Relaxed surfaces of RhZn (Pm-3m)

Miller indices refer to the conventional cell with roughly a = 3.0 Å. A slab's termination, or an adsorbate's site, needn't be the most stable one. Unless it was free, the lattice is the bulk crystal's, which may come from another functional.

A (110) slab (4 Rh and 4 Zn atoms), relaxed in RPBE:
8
Lattice="3.0455 0 0 0 4.3071 0 0 0 20.8006" pbc="T T F"
Zn 1.523 0 7.083
Rh 0 2.154 7.287
Rh 0 0 9.276
Zn 1.523 2.154 9.387
Zn 1.523 0 11.413
Rh 0 2.154 11.525
Rh 0 0 13.514
Zn 1.523 2.154 13.718

A (110) slab with OH added as an adsorbate (1 H, 1 O, 8 Rh and 8 Zn atoms), relaxed in RPBE with the first 8 atoms held:
18
Lattice="3.0455 4.3071 0 -3.0455 4.3071 0 0 0 20.8006" pbc="T T F"
Zn -1.523 4.307 5.833
Zn 1.523 4.307 5.833
Rh 0 2.154 6.037
Rh 0 6.461 6.037
Rh 0 0 8.026
Rh 0 4.307 8.026
Zn -1.523 2.154 8.137
Zn 1.523 2.154 8.137
Zn -1.495 4.284 10.134
Zn 1.495 4.284 10.134
Rh 0 2.107 10.311
Rh 0 6.44 10.325
Rh 0 4.336 12.249
Rh 0 8.55 12.171
Zn -1.488 6.422 12.554
Zn 1.488 6.422 12.554
O 0 2.722 13.874
H 0 3.154 14.745

A (110) slab with OH added as an adsorbate (1 H, 1 O, 8 Rh and 8 Zn atoms), relaxed in RPBE with the first 8 atoms held:
18
Lattice="3.0455 4.3071 0 -3.0455 4.3071 0 0 0 20.8006" pbc="T T F"
Zn -1.523 4.307 5.833
Zn 1.523 4.307 5.833
Rh 0 2.154 6.037
Rh 0 6.461 6.037
Rh 0 0 8.026
Rh 0 4.307 8.026
Zn -1.523 2.154 8.137
Zn 1.523 2.154 8.137
Zn -1.523 4.306 10.138
Zn 1.523 4.308 10.138
Rh 0.001 2.154 10.298
Rh -0.001 6.461 10.323
Rh 0 4.328 12.213
Rh 0 8.593 12.213
Zn -1.453 6.461 12.544
Zn 1.453 6.461 12.543
O 0 2.154 13.865
H 0.001 2.154 14.838

A (110) slab with OH added as an adsorbate (1 H, 1 O, 8 Rh and 8 Zn atoms), relaxed in RPBE with the first 8 atoms held:
18
Lattice="3.0455 4.3071 0 -3.0455 4.3071 0 0 0 20.8006" pbc="T T F"
Zn -1.523 4.307 5.833
Zn 1.523 4.307 5.833
Rh 0 2.154 6.037
Rh 0 6.461 6.037
Rh 0 0 8.026
Rh 0 4.307 8.026
Zn -1.523 2.154 8.137
Zn 1.523 2.154 8.137
Zn -1.536 4.307 10.172
Zn 1.538 4.307 10.178
Rh 0.001 2.138 10.265
Rh 0.001 6.476 10.265
Rh -0.004 4.307 12.242
Zn 1.526 2.166 12.413
Rh -3.038 4.307 12.412
Zn 1.526 6.448 12.413
O -2.887 4.307 14.399
H 2.316 4.307 14.799
